Relaxed structures from a DFT study of MoO2 adsorbed on Mo(110) precovered with 10.7 O per nm²

They can include metastable forms and reference structures, such as a clean host or a free molecule. Learned potentials proposed many of the starting structures, and made any amorphous part.

A slab (Mo65O14), relaxed in rev-vdW-DF2 with the first 32 atoms held:
79
Lattice="10.9074 0 0 -3.6358 10.2836 0 0 0 22.5" pbc="T T F"
Mo 0 0 6
Mo 2.727 0 6
Mo 5.454 0 6
Mo 8.181 0 6
Mo -0.909 2.571 6
Mo 1.818 2.571 6
Mo 4.545 2.571 6
Mo 7.272 2.571 6
Mo -1.818 5.142 6
Mo 0.909 5.142 6
Mo 3.636 5.142 6
Mo 6.363 5.142 6
Mo -2.727 7.713 6
Mo 0 7.713 6
Mo 2.727 7.713 6
Mo 5.454 7.713 6
Mo 0.909 1.285 8.226
Mo 3.636 1.285 8.226
Mo 6.363 1.285 8.226
Mo 9.089 1.285 8.226
Mo 0 3.856 8.226
Mo 2.727 3.856 8.226
Mo 5.454 3.856 8.226
Mo 8.181 3.856 8.226
Mo -0.909 6.427 8.226
Mo 1.818 6.427 8.226
Mo 4.545 6.427 8.226
Mo 7.272 6.427 8.226
Mo -1.818 8.998 8.226
Mo 0.909 8.998 8.226
Mo 3.636 8.998 8.226
Mo 6.363 8.998 8.226
Mo -1.768 5.139 10.45
Mo 0.079 7.711 10.442
Mo -3.634 10.28 10.441
Mo 1.806 10.259 10.402
Mo 2.727 -0.001 10.464
Mo 1.782 2.584 10.472
Mo 4.499 2.578 10.493
Mo 7.225 2.581 10.463
Mo 9.948 2.587 10.512
Mo 0.973 5.109 10.494
Mo 3.708 5.128 10.47
Mo 6.419 5.107 10.478
Mo -2.65 7.718 10.458
Mo 2.814 7.711 10.46
Mo 5.539 7.709 10.469
Mo 4.557 10.277 10.471
Mo 6.235 1.124 12.575
Mo 3.549 1.194 12.649
Mo -0.495 6.454 12.629
Mo 0.804 1.161 12.665
Mo 9.012 1.171 12.656
Mo 2.254 6.436 12.69
Mo 4.959 6.396 12.678
Mo 7.666 6.429 12.651
Mo -1.678 8.933 12.721
Mo 1.054 8.905 12.688
Mo 3.808 8.924 12.749
Mo 6.505 8.926 12.747
Mo 7.839 3.717 12.839
Mo 2.402 3.774 12.816
Mo 5.066 3.738 12.9
Mo -0.395 3.836 12.883
O -1.78 5.105 13.678
O 3.628 5.108 13.74
O 6.407 5.22 13.703
O 0.885 5.313 13.725
O 0.988 2.791 13.85
O 2.19 0.334 13.869
O 4.84 0.279 13.853
O 10.314 0.32 13.916
O -0.329 8.019 13.909
O 2.396 8.019 13.921
O 5.129 7.985 13.945
O 7.869 8 13.92
O 7.585 0.429 14.054
Mo 6.925 2.251 14.655
O 5.384 3.121 14.907

A slab (Mo65O14), relaxed in rev-vdW-DF2 with the first 32 atoms held:
79
Lattice="10.9074 0 0 -3.6358 10.2836 0 0 0 22.5" pbc="T T F"
Mo 0 0 6
Mo 2.727 0 6
Mo 5.454 0 6
Mo 8.181 0 6
Mo -0.909 2.571 6
Mo 1.818 2.571 6
Mo 4.545 2.571 6
Mo 7.272 2.571 6
Mo -1.818 5.142 6
Mo 0.909 5.142 6
Mo 3.636 5.142 6
Mo 6.363 5.142 6
Mo -2.727 7.713 6
Mo 0 7.713 6
Mo 2.727 7.713 6
Mo 5.454 7.713 6
Mo 0.909 1.285 8.226
Mo 3.636 1.285 8.226
Mo 6.363 1.285 8.226
Mo 9.089 1.285 8.226
Mo 0 3.856 8.226
Mo 2.727 3.856 8.226
Mo 5.454 3.856 8.226
Mo 8.181 3.856 8.226
Mo -0.909 6.427 8.226
Mo 1.818 6.427 8.226
Mo 4.545 6.427 8.226
Mo 7.272 6.427 8.226
Mo -1.818 8.998 8.226
Mo 0.909 8.998 8.226
Mo 3.636 8.998 8.226
Mo 6.363 8.998 8.226
Mo 1.788 2.601 10.446
Mo 9.965 2.59 10.437
Mo 0.89 5.159 10.439
Mo 3.635 5.168 10.445
Mo 9.059 5.163 10.429
Mo 7.251 10.282 10.447
Mo 2.705 0.026 10.492
Mo 5.418 0.029 10.5
Mo 8.158 0.018 10.487
Mo 4.492 2.604 10.505
Mo 7.249 2.594 10.485
Mo 6.344 5.159 10.469
Mo -0.028 7.719 10.478
Mo 2.709 7.731 10.481
Mo 5.448 7.728 10.479
Mo 8.165 7.72 10.472
Mo 0.744 1.244 12.589
Mo -0.148 3.892 12.614
Mo 1.8 6.574 12.647
Mo 8.968 1.316 12.725
Mo 6.22 1.354 12.731
Mo 5.348 3.932 12.726
Mo 8.08 3.856 12.664
Mo 2.607 4.013 12.697
Mo -0.89 6.44 12.679
Mo 7.284 6.433 12.749
Mo 4.503 6.514 12.701
Mo -1.883 9.047 12.714
Mo 6.275 9.023 12.714
Mo 0.822 9.121 12.716
Mo 3.561 9.093 12.747
Mo 3.409 1.452 12.86
O 4.902 2.303 13.917
O 7.689 2.269 13.894
O 6.84 4.802 13.888
O 4.021 4.868 13.885
O -2.203 7.355 13.876
O 0.475 7.395 13.864
O 3.172 7.44 13.886
O 5.935 7.386 13.898
O -3.202 9.961 13.88
O -0.495 10.04 13.912
O 2.229 10.016 13.923
O 4.975 9.973 13.922
O -0.317 2.349 14.04
Mo 1.53 2.858 14.709
O 2.308 3.346 16.12

A slab (Mo65O14), relaxed in rev-vdW-DF2 with the first 32 atoms held:
79
Lattice="10.9074 0 0 -3.6358 10.2836 0 0 0 22.5" pbc="T T F"
Mo 0 0 6
Mo 2.727 0 6
Mo 5.454 0 6
Mo 8.181 0 6
Mo -0.909 2.571 6
Mo 1.818 2.571 6
Mo 4.545 2.571 6
Mo 7.272 2.571 6
Mo -1.818 5.142 6
Mo 0.909 5.142 6
Mo 3.636 5.142 6
Mo 6.363 5.142 6
Mo -2.727 7.713 6
Mo 0 7.713 6
Mo 2.727 7.713 6
Mo 5.454 7.713 6
Mo 0.909 1.285 8.226
Mo 3.636 1.285 8.226
Mo 6.363 1.285 8.226
Mo 9.089 1.285 8.226
Mo 0 3.856 8.226
Mo 2.727 3.856 8.226
Mo 5.454 3.856 8.226
Mo 8.181 3.856 8.226
Mo -0.909 6.427 8.226
Mo 1.818 6.427 8.226
Mo 4.545 6.427 8.226
Mo 7.272 6.427 8.226
Mo -1.818 8.998 8.226
Mo 0.909 8.998 8.226
Mo 3.636 8.998 8.226
Mo 6.363 8.998 8.226
Mo 0.048 0.002 10.412
Mo 2.802 0 10.422
Mo 1.821 2.567 10.431
Mo 4.561 2.555 10.441
Mo 2.784 7.71 10.448
Mo 1.89 10.274 10.445
Mo 8.247 0.003 10.459
Mo -0.895 2.568 10.487
Mo 7.27 2.561 10.465
Mo 6.334 5.144 10.524
Mo 9.055 5.147 10.542
Mo 0.85 5.163 10.47
Mo 3.604 5.158 10.468
Mo -2.666 7.699 10.479
Mo 0.057 7.688 10.459
Mo 5.5 7.676 10.493
Mo 2.658 3.851 12.49
Mo -1.48 8.98 12.567
Mo 1.219 9.047 12.648
Mo 3.977 9.029 12.647
Mo 6.705 9.007 12.607
Mo 1.042 1.165 12.695
Mo 6.489 1.244 12.726
Mo 9.207 1.225 12.733
Mo 3.734 1.255 12.65
Mo 5.355 3.734 12.7
Mo 8.109 3.718 12.718
Mo 0.036 3.667 12.795
Mo 1.318 6.333 12.825
Mo 4.021 6.404 12.847
Mo -1.431 6.361 12.942
Mo 6.747 6.396 12.971
O 2.631 7.644 13.67
O -0.13 7.833 13.674
O 5.384 7.831 13.734
O 8.107 7.798 13.687
O 5.042 0.348 13.889
O 7.817 0.291 13.922
O 10.574 0.288 13.902
O 9.468 2.842 13.929
O 6.676 2.869 13.929
O -0.007 5.313 13.925
O 5.323 5.34 13.916
O 3.797 2.901 13.969
O 8.123 5.314 13.97
Mo 1.951 2.437 14.696
O 1.106 2.108 16.118

A slab (Mo65O14), relaxed in rev-vdW-DF2 with the first 32 atoms held:
79
Lattice="10.9074 0 0 -3.6358 10.2836 0 0 0 22.5" pbc="T T F"
Mo 0 0 6
Mo 2.727 0 6
Mo 5.454 0 6
Mo 8.181 0 6
Mo -0.909 2.571 6
Mo 1.818 2.571 6
Mo 4.545 2.571 6
Mo 7.272 2.571 6
Mo -1.818 5.142 6
Mo 0.909 5.142 6
Mo 3.636 5.142 6
Mo 6.363 5.142 6
Mo -2.727 7.713 6
Mo 0 7.713 6
Mo 2.727 7.713 6
Mo 5.454 7.713 6
Mo 0.909 1.285 8.226
Mo 3.636 1.285 8.226
Mo 6.363 1.285 8.226
Mo 9.089 1.285 8.226
Mo 0 3.856 8.226
Mo 2.727 3.856 8.226
Mo 5.454 3.856 8.226
Mo 8.181 3.856 8.226
Mo -0.909 6.427 8.226
Mo 1.818 6.427 8.226
Mo 4.545 6.427 8.226
Mo 7.272 6.427 8.226
Mo -1.818 8.998 8.226
Mo 0.909 8.998 8.226
Mo 3.636 8.998 8.226
Mo 6.363 8.998 8.226
Mo 7.213 2.572 10.443
Mo -1.773 5.129 10.423
Mo 0.067 7.707 10.44
Mo 1.8 10.252 10.416
Mo 8.185 0.003 10.474
Mo 1.778 2.59 10.525
Mo 4.496 2.566 10.481
Mo 9.952 2.589 10.5
Mo 0.975 5.116 10.485
Mo 3.706 5.107 10.5
Mo 6.418 5.119 10.484
Mo -2.666 7.7 10.474
Mo 2.822 7.714 10.455
Mo 5.533 7.717 10.463
Mo -3.634 10.282 10.45
Mo -0.924 10.271 10.454
Mo 6.234 1.149 12.624
Mo 7.612 6.415 12.596
Mo -0.477 6.464 12.613
Mo 0.807 1.172 12.684
Mo 3.556 1.195 12.697
Mo 8.987 1.182 12.682
Mo 7.879 3.703 12.748
Mo 2.236 6.474 12.661
Mo 4.941 6.472 12.706
Mo -1.681 8.947 12.729
Mo 1.062 8.925 12.694
Mo 6.523 8.948 12.732
Mo 3.815 8.951 12.763
Mo 5.009 3.733 12.861
Mo -0.399 3.841 12.851
Mo 2.327 3.84 12.962
O -1.82 5.158 13.613
O 0.921 5.279 13.725
O 3.673 5.257 13.751
O 2.153 0.292 13.899
O 4.862 0.266 13.893
O 10.305 0.331 13.921
O 0.872 2.784 13.918
O -0.326 8.024 13.901
O 2.407 8.038 13.928
O 7.863 7.96 13.884
O 7.567 0.346 14.045
O 3.649 2.751 14.004
O 5.149 7.997 13.957
O 6.466 4.172 14.318
Mo 7.07 2.328 14.531

A slab (Mo64O12), relaxed in rev-vdW-DF2 with the first 32 atoms held:
76
Lattice="10.9074 0 0 -3.6358 10.2836 0 0 0 22.5" pbc="T T F"
Mo 0 0 6
Mo 2.727 0 6
Mo 5.454 0 6
Mo 8.181 0 6
Mo -0.909 2.571 6
Mo 1.818 2.571 6
Mo 4.545 2.571 6
Mo 7.272 2.571 6
Mo -1.818 5.142 6
Mo 0.909 5.142 6
Mo 3.636 5.142 6
Mo 6.363 5.142 6
Mo -2.727 7.713 6
Mo 0 7.713 6
Mo 2.727 7.713 6
Mo 5.454 7.713 6
Mo 0.909 1.285 8.226
Mo 3.636 1.285 8.226
Mo 6.363 1.285 8.226
Mo 9.089 1.285 8.226
Mo 0 3.856 8.226
Mo 2.727 3.856 8.226
Mo 5.454 3.856 8.226
Mo 8.181 3.856 8.226
Mo -0.909 6.427 8.226
Mo 1.818 6.427 8.226
Mo 4.545 6.427 8.226
Mo 7.272 6.427 8.226
Mo -1.818 8.998 8.226
Mo 0.909 8.998 8.226
Mo 3.636 8.998 8.226
Mo 6.363 8.998 8.226
Mo 1.787 2.593 10.434
Mo 9.983 2.595 10.442
Mo 0.881 5.148 10.442
Mo 9.054 5.167 10.428
Mo 2.689 0.028 10.485
Mo 5.418 0.025 10.496
Mo 8.166 0.013 10.482
Mo 10.897 0.017 10.469
Mo 4.506 2.598 10.486
Mo 7.256 2.599 10.485
Mo 3.616 5.146 10.469
Mo 6.347 5.156 10.477
Mo -0.031 7.718 10.485
Mo 2.71 7.722 10.482
Mo 5.447 7.717 10.483
Mo 8.162 7.723 10.477
Mo -0.049 3.891 12.55
Mo 6.216 1.335 12.723
Mo 8.97 1.268 12.652
Mo 0.75 1.356 12.666
Mo 3.45 1.417 12.723
Mo 8.157 3.828 12.684
Mo 5.364 3.932 12.726
Mo 2.607 3.981 12.665
Mo -0.89 6.459 12.684
Mo 1.795 6.546 12.652
Mo 4.51 6.507 12.725
Mo 6.276 9.004 12.725
Mo -1.918 9.058 12.726
Mo 0.813 9.118 12.723
Mo 3.542 9.066 12.745
Mo 7.291 6.414 12.759
O 7.713 2.214 13.862
O 4.869 2.285 13.881
O 3.964 4.831 13.871
O 6.863 4.756 13.886
O -2.196 7.37 13.886
O 0.484 7.415 13.863
O 3.163 7.416 13.896
O 5.939 7.369 13.92
O 2.221 9.998 13.927
O 4.97 9.972 13.896
O -3.233 10.077 13.871
O -0.532 10.074 13.881
